Relaxed surfaces of Y2CuGe3 (P6/mmm)

Miller indices refer to the conventional cell with roughly a = 8.2 Å, c = 4.0 Å. A slab's termination, or an adsorbate's site, needn't be the most stable one. Unless it was free, the lattice is the bulk crystal's, which may come from another functional.

A (20-21) slab (8 Cu, 24 Ge and 16 Y atoms), relaxed in r2SCAN+rVV10:
48
Lattice="8.171 0 0 4.0855 10.7988 0 0 0 24.3126" pbc="T T F"
Ge 2.079 3.948 7.652
Ge 6.092 3.948 7.652
Ge 8.171 9.558 7.732
Cu 4.085 9.521 8.027
Ge 6.096 8.316 8.123
Ge 10.246 8.316 8.123
Y 4.085 6.067 8.204
Y 8.171 6.071 8.244
Y 2.083 0.782 8.252
Y 6.088 0.782 8.252
Ge 8.171 3.046 8.572
Cu 4.085 3.142 8.598
Cu 8.171 1.575 10.383
Ge 4.085 1.705 10.411
Ge 6.096 7.032 10.39
Ge 10.246 7.032 10.39
Y 2.048 3.855 10.831
Y 6.123 3.855 10.831
Y 4.085 9.228 10.836
Y 8.171 9.246 10.796
Ge 1.99 0.706 11.182
Ge 6.181 0.706 11.182
Cu 4.085 6.213 11.235
Ge 8.171 6.012 11.282
Ge 4.085 4.755 13.03
Cu 8.171 4.554 13.077
Ge 6.076 10.062 13.13
Ge 10.266 10.062 13.13
Y 4.085 1.521 13.517
Y 8.171 1.54 13.477
Y 6.133 6.913 13.481
Y 10.209 6.913 13.481
Ge 2.01 3.735 13.922
Ge 6.161 3.735 13.922
Ge 8.171 9.062 13.902
Cu 4.085 9.192 13.929
Cu 8.171 7.626 15.715
Ge 4.085 7.721 15.741
Y 4.085 4.696 16.068
Y 8.171 4.7 16.109
Y 6.168 9.986 16.06
Y 10.174 9.986 16.06
Ge 2.011 2.452 16.189
Ge 6.16 2.452 16.189
Cu 8.171 1.246 16.285
Ge 4.085 1.21 16.581
Ge 6.165 6.82 16.661
Ge 10.177 6.82 16.661

A (11-20) slab (12 Cu, 36 Ge and 24 Y atoms), relaxed in r2SCAN+rVV10:
72
Lattice="8.1572 0 0 0 14.1526 0 0 0 27.5565" pbc="T T F"
Ge 1.28 5.928 7.569
Ge 6.894 5.928 7.569
Ge 2.028 8.324 7.641
Ge 6.146 8.324 7.641
Y 4.087 10.292 7.876
Y 0.008 10.426 7.91
Ge 2.061 2.24 9.44
Ge 6.113 2.24 9.44
Y 4.087 7.053 9.449
Ge 2.058 11.903 9.429
Ge 6.116 11.903 9.429
Cu 1.834 4.61 9.489
Cu 6.34 4.61 9.489
Y 0.008 0.03 9.823
Y 4.087 0.046 9.814
Cu 2.049 9.506 9.752
Cu 6.125 9.506 9.752
Y 0.008 7.298 9.896
Ge 2.09 5.796 11.516
Ge 6.084 5.796 11.516
Y 4.087 3.499 11.61
Ge 2.053 1.268 11.737
Ge 6.122 1.268 11.737
Y 0.008 3.494 11.685
Ge 2.137 8.27 11.689
Ge 6.037 8.27 11.689
Y 0.008 10.643 11.675
Y 4.087 10.645 11.676
Ge 2.055 12.936 11.733
Ge 6.119 12.936 11.733
Y 0.008 0.011 13.755
Y 4.087 0.008 13.755
Cu 2.046 2.378 13.755
Cu 6.128 2.378 13.755
Ge 2.058 4.681 13.755
Ge 6.116 4.681 13.755
Y 0.008 7.037 13.755
Y 4.087 7.034 13.755
Ge 2.036 9.519 13.755
Ge 6.138 9.519 13.755
Cu 2.043 11.814 13.755
Cu 6.131 11.814 13.755
Ge 2.053 1.268 15.772
Ge 6.122 1.268 15.772
Y 0.008 3.494 15.825
Ge 2.137 8.27 15.821
Ge 6.037 8.27 15.821
Y 0.008 10.643 15.834
Y 4.087 10.645 15.833
Ge 2.055 12.936 15.777
Ge 6.119 12.936 15.777
Y 4.087 3.499 15.899
Ge 2.09 5.796 15.993
Ge 6.084 5.796 15.993
Y 0.008 7.298 17.614
Y 0.008 0.03 17.687
Y 4.087 0.046 17.695
Cu 2.049 9.506 17.757
Cu 6.125 9.506 17.757
Cu 1.834 4.61 18.02
Cu 6.34 4.61 18.02
Ge 2.061 2.24 18.069
Ge 6.113 2.24 18.069
Y 4.087 7.053 18.06
Ge 2.058 11.903 18.081
Ge 6.116 11.903 18.081
Y 4.087 10.292 19.634
Y 0.008 10.426 19.6
Ge 1.28 5.928 19.94
Ge 6.894 5.928 19.94
Ge 2.028 8.324 19.868
Ge 6.146 8.324 19.868

A (11-21) slab (8 Cu, 24 Ge and 16 Y atoms), relaxed in r2SCAN+rVV10 with the first 24 atoms held:
48
Lattice="9.1324 0 0 -1.8339 8.9463 0 0 0 25.4446" pbc="T T F"
Ge 8.209 0.789 10.536
Ge -0.876 8.2 10.536
Y 1.815 2.225 10.578
Ge 4.554 3.662 10.62
Ge 2.673 5.196 10.62
Y 5.465 6.698 10.578
Ge 6.328 0.403 12.022
Cu 4.554 1.851 12.022
Y 7.292 3.342 12.022
Cu 0.898 4.833 12.022
Ge -0.876 6.28 12.022
Y 1.809 7.815 12.022
Ge 2.779 1.487 13.423
Ge 0.898 3.021 13.423
Y 3.637 4.458 13.465
Ge 6.375 5.895 13.507
Ge 4.494 7.429 13.507
Y 7.286 8.931 13.465
Y 5.465 1.101 14.908
Ge 8.15 2.636 14.908
Cu 6.375 4.083 14.908
Y -0.018 5.574 14.908
Cu 2.72 7.066 14.908
Ge 0.945 8.513 14.908
Ge 6.547 6.109 7.647
Ge 4.67 7.641 7.647
Ge 2.831 1.529 7.703
Ge 0.93 3.08 7.703
Y 0.052 0.064 7.852
Y 3.575 4.382 7.861
Ge 6.352 3.964 8.855
Ge 2.608 7.018 8.855
Y 5.392 1.08 9.121
Y -0.025 5.499 9.121
Cu 8.26 2.651 9.159
Cu 0.939 8.624 9.159
Y 1.869 2.29 16.332
Y 5.525 6.772 16.304
Ge 4.64 3.732 16.433
Ge 2.724 5.295 16.433
Ge 8.234 0.813 16.617
Ge -0.857 8.23 16.617
Cu 6.17 0.297 17.52
Cu -0.948 6.103 17.52
Y 7.347 3.381 17.683
Y 1.837 7.876 17.683
Ge 4.402 1.778 17.914
Ge 0.857 4.669 17.914

A (21-31) slab (10 Cu, 30 Ge and 20 Y atoms), relaxed in r2SCAN+rVV10 with the first 22 atoms held:
60
Lattice="9.1324 0 0 -0.0123 11.5458 0 0 0 26.4829" pbc="T T F"
Ge 6.388 0.034 11.323
Ge 6.435 5.723 11.388
Ge 8.256 10.094 11.707
Cu 8.209 4.321 11.75
Y 5.471 2.878 12.123
Y 5.465 8.651 12.123
Cu 2.732 1.434 12.496
Ge 2.673 7.207 12.539
Ge 4.507 0.032 12.858
Ge 4.554 5.721 12.923
Y 1.815 4.319 13.241
Y 1.809 10.092 13.241
Ge 8.209 2.918 13.56
Ge 8.256 8.607 13.625
Ge 0.958 1.432 13.944
Cu 0.898 7.205 13.987
Y 7.292 5.761 14.36
Y 7.286 11.534 14.36
Cu 4.554 4.317 14.733
Ge 4.494 10.09 14.776
Ge 6.328 2.916 15.094
Ge 6.375 8.605 15.16
Y 1.707 8.61 7.914
Ge 8.324 1.537 8.077
Ge 1.064 5.817 8.286
Cu 8.362 7.265 8.318
Ge 0.942 11.421 8.279
Y 7.333 4.198 8.772
Ge 4.504 8.787 8.859
Y 7.324 10.057 8.891
Ge 4.669 2.998 9.1
Ge 6.262 7.073 9.237
Cu 6.412 1.462 9.494
Y 3.621 0.032 9.879
Y 3.597 5.748 9.907
Ge 0.836 4.316 10.218
Cu 0.912 10.132 10.278
Ge 2.77 2.825 10.631
Ge 2.763 8.769 10.667
Y 0.015 1.412 10.984
Y 9.108 7.206 11.029
Y 3.645 1.479 15.428
Y 3.654 7.206 15.422
Ge 0.835 5.773 15.774
Ge 0.98 0.06 16.037
Ge 2.767 4.27 16.177
Cu 2.716 10.103 16.255
Y -0.002 2.918 16.572
Y 0.04 8.63 16.594
Cu 6.421 7.169 16.987
Ge 6.501 1.557 17.331
Ge 8.086 11.266 17.381
Y 5.429 4.44 17.619
Ge 8.233 5.751 17.582
Y 5.401 10.039 17.577
Cu 4.317 1.538 18.112
Ge 2.635 8.629 18.059
Ge 2.556 3.037 18.322
Ge 4.538 7.119 18.402
Y 1.921 5.858 18.558
